Relaxed surfaces of MnPtAl (P63/mmc)

Miller indices refer to the conventional cell with roughly a = 4.3 Å, c = 5.5 Å. A slab's termination, or an adsorbate's site, needn't be the most stable one. Unless it was free, the lattice is the bulk crystal's, which may come from another functional.

A (0001) slab (4 Al, 4 Mn and 4 Pt atoms, net moment 16.4 μB), relaxed in r2SCAN with the first 6 atoms held:
12
Lattice="4.328 0 0 -2.164 3.7481 0 0 0 23.915" pbc="T T F"
Mn 0 0 5.987
Pt 2.164 1.249 7.141
Al 0 2.499 7.366
Mn 0 0 8.643
Al 2.164 1.249 10.019
Pt 0 2.499 10.019
Mn 0 0 11.43
Pt 2.164 1.249 12.722
Al 0 2.499 12.778
Mn 0 0 14.227
Pt 0 2.499 15.317
Al 2.164 1.249 15.469

A (0001) slab with O added as an adsorbate (12 Al, 12 Mn, 1 O and 12 Pt atoms, net moment 48.2 μB), relaxed in r2SCAN with the first 18 atoms held:
37
Lattice="0 7.4963 0 -6.492 3.7481 0 0 0 23.915" pbc="T T F"
Al -2.164 1.249 5.92
Al -4.328 4.998 5.92
Al 0 4.998 5.92
Pt -4.328 2.499 6.098
Pt 0 2.499 6.098
Pt -2.164 6.247 6.098
Mn 0 0 7.189
Mn -2.164 3.748 7.189
Mn -4.328 7.496 7.189
Pt -2.164 1.249 8.643
Al -4.328 2.499 8.643
Al 0 2.499 8.643
Pt -4.328 4.998 8.643
Pt 0 4.998 8.643
Al -2.164 6.247 8.643
Mn 0 0 10.019
Mn -2.164 3.748 10.019
Mn -4.328 7.496 10.019
Al -2.165 1.25 11.392
Pt -4.33 2.5 11.422
Pt 0 2.496 11.422
Al -4.327 4.998 11.392
Al 0 4.996 11.391
Pt -2.161 6.248 11.422
Mn -2.164 3.748 12.744
Mn -4.328 7.496 12.744
Mn 0 -0.001 12.758
Al -4.338 2.504 14.048
Al 0 2.487 14.048
Al -2.154 6.252 14.048
Pt -2.171 1.253 14.233
Pt -4.321 5.001 14.233
Pt 0 4.988 14.232
Mn -2.164 3.748 15.416
Mn -4.328 7.496 15.416
Mn 0 7.494 15.464
O 0 7.482 17.077

A (0001) slab (12 Al, 12 Mn and 12 Pt atoms, net moment 49.8 μB), relaxed in r2SCAN with the first 18 atoms held:
36
Lattice="0 7.4963 0 -6.492 3.7481 0 0 0 23.915" pbc="T T F"
Al -2.164 1.249 5.92
Al -4.328 4.998 5.92
Al 0 4.998 5.92
Pt -4.328 2.499 6.098
Pt 0 2.499 6.098
Pt -2.164 6.247 6.098
Mn 0 0 7.189
Mn -2.164 3.748 7.189
Mn -4.328 7.496 7.189
Pt -2.164 1.249 8.643
Al -4.328 2.499 8.643
Al 0 2.499 8.643
Pt -4.328 4.998 8.643
Pt 0 4.998 8.643
Al -2.164 6.247 8.643
Mn 0 0 10.019
Mn -2.164 3.748 10.019
Mn -4.328 7.496 10.019
Al -2.164 1.249 11.399
Pt -4.328 2.499 11.429
Pt 0 2.499 11.429
Al -4.328 4.997 11.399
Al 0 4.998 11.398
Pt -2.164 6.247 11.429
Mn 0 0 12.741
Mn -2.164 3.748 12.74
Mn -4.328 7.496 12.74
Al -4.328 2.499 14.057
Al 0 2.498 14.057
Al -2.164 6.247 14.057
Pt -2.163 1.249 14.275
Pt -4.329 4.997 14.275
Pt 0 4.998 14.275
Mn 0 0 15.413
Mn -2.164 3.748 15.413
Mn -4.328 7.496 15.413
